Relaxed point defects in Nb3Si2 (P4/mbm)

Each is one defect in a periodic cell, named by the atoms that it adds and removes. Nearby atoms may have rearranged, and its site needn't be the most stable one. Unless it was free, the lattice is the bulk crystal's, which may come from another functional.

One interstitial O atom (Nb12OSi8), relaxed in r2SCAN with the lattice free:
21
Lattice="0 0 -7.0635 -6.7903 -0.0032 3.5318 0.0032 6.7692 -3.5317" pbc="T T T"
Nb -2.22 5.631 -8.83
Si -4.266 5.889 -7.053
Si -0.785 4.274 -7.009
Nb -3.378 3.374 -6.949
Nb -1.173 2.236 -5.299
Nb -5.685 4.544 -5.299
Nb -2.228 5.605 -5.299
Nb -3.378 3.374 -3.648
Si -0.785 4.274 -3.588
Nb -6.788 0.033 -3.523
Si -2.536 0.849 -3.537
Si -5.88 2.534 -3.516
Si -4.266 5.889 -3.544
Nb -4.609 1.077 -1.767
Nb -1.094 2.193 -1.767
O -2.701 3.574 -1.767
Nb -5.669 4.58 -1.767
Nb -6.788 0.033 -0.01
Si -2.536 0.849 0.003
Si -5.88 2.534 -0.017
Nb -4.594 1.131 1.765
